Relaxed structures: R3m InSe(0001) on Fm-3m Rb2TeCl6(111)

3 cells of InSe(0001) on 1 of Rb2TeCl6(111), with [1-100] along [10-1]; the film is strained by +3.0% and +3.0% in the plane and −2.0% along its normal. The learned potential PET-MAD placed the film on the substrate, for up to three pairs of terminations. DFT then relaxed up to 6 Å on each side of the interface, with the rest of the substrate held and the rest of the film rigid, and the same atoms of each slab alone.

The interface (24 Cl, 18 In, 8 Rb, 18 Se and 4 Te atoms), relaxed in r2SCAN+rVV10:
72
Lattice="7.1728 0 0 -3.5864 6.2118 0 0 0 60.48" pbc="T T F"
Cl 1.83 1.064 7.529
Cl 5.35 1.055 7.534
Cl 3.591 4.108 7.519
Rb 0.004 4.142 7.8
Te 0.007 0.001 8.938
Cl 0.004 2.054 10.47
Rb 3.587 2.071 10.513
Cl -1.8 5.184 10.47
Cl 1.812 5.183 10.468
Rb 0 0 13.413
Cl -1.79 3.108 13.411
Cl 1.79 3.108 13.411
Cl 0 6.208 13.411
Te 3.586 2.071 14.877
Cl 1.79 1.033 16.344
Cl 5.383 1.033 16.344
Rb 0 4.141 16.341
Cl 3.586 4.145 16.344
Cl 0 2.067 19.267
Rb 3.586 2.071 19.27
Cl -1.796 5.178 19.267
Cl 1.796 5.178 19.267
Te 0 4.141 20.734
Rb 0 0 22.198
Cl 3.586 0.004 22.201
Cl 1.796 3.104 22.201
Cl 5.376 3.104 22.201
Cl 5.385 1.015 25.134
Cl 1.754 1.06 25.13
Rb 0.016 4.147 25.098
Cl 3.604 4.181 25.13
Te -0.003 0.015 26.674
Rb 3.576 2.083 27.745
Cl -0.032 2.135 28.071
Cl 1.764 5.142 28.079
Cl -1.739 5.198 28.076
Se 0.015 0.036 31.225
Se 0.014 4.179 31.206
Se 3.599 2.107 31.27
In 2.389 0.008 32.427
In -1.15 2.109 32.425
In 2.386 4.205 32.427
In 2.401 0.042 35.223
In -1.187 2.113 35.222
In 2.399 4.181 35.222
Se 0.008 0.042 36.424
Se 3.594 2.113 36.424
Se 0.008 4.183 36.424
Se 4.788 0.047 39.487
Se 1.201 2.118 39.487
Se -2.385 4.189 39.487
In 0.006 0.047 40.692
In 3.593 2.118 40.692
In 0.006 4.189 40.692
In 0.008 0.042 43.486
In 3.594 2.113 43.486
In 0.008 4.183 43.486
Se 4.79 0.042 44.69
Se 1.204 2.113 44.69
Se -2.383 4.183 44.69
Se 2.397 0.047 47.754
Se -1.19 2.118 47.754
Se 2.397 4.189 47.754
In 4.788 0.047 48.958
In 1.202 2.118 48.958
In -2.385 4.189 48.958
In 4.792 0.043 51.754
In 1.206 2.113 51.754
In -2.381 4.184 51.754
Se 2.402 0.043 52.961
Se -1.185 2.114 52.961
Se 2.402 4.185 52.961

The strained slab of R3m InSe(0001) alone (18 In and 18 Se atoms), relaxed in r2SCAN+rVV10:
36
Lattice="7.1728 0 0 -3.5864 6.2118 0 0 0 35.84" pbc="T T F"
Se 3.6 2.106 7.05
Se 0.016 0.037 7.051
Se 0.015 4.176 7.05
In 2.406 0.036 8.255
In -1.182 2.107 8.256
In 2.406 4.178 8.256
In 2.399 0.042 11.054
In -1.187 2.112 11.053
In 2.399 4.183 11.053
Se 0.008 0.042 12.253
Se 3.594 2.113 12.253
Se 0.008 4.183 12.253
Se 4.788 0.047 15.316
Se 1.201 2.118 15.316
Se -2.385 4.189 15.316
In 0.006 0.047 16.521
In 3.593 2.118 16.521
In 0.006 4.189 16.521
In 0.008 0.042 19.316
In 3.594 2.113 19.316
In 0.008 4.183 19.316
Se 4.79 0.042 20.519
Se 1.204 2.113 20.519
Se -2.383 4.183 20.519
Se 2.397 0.047 23.583
Se -1.19 2.118 23.583
Se 2.397 4.189 23.583
In 4.788 0.047 24.788
In 1.202 2.118 24.788
In -2.385 4.189 24.788
In 4.792 0.043 27.583
In 1.206 2.113 27.583
In -2.381 4.184 27.583
Se 2.402 0.043 28.79
Se -1.185 2.114 28.79
Se 2.402 4.185 28.79
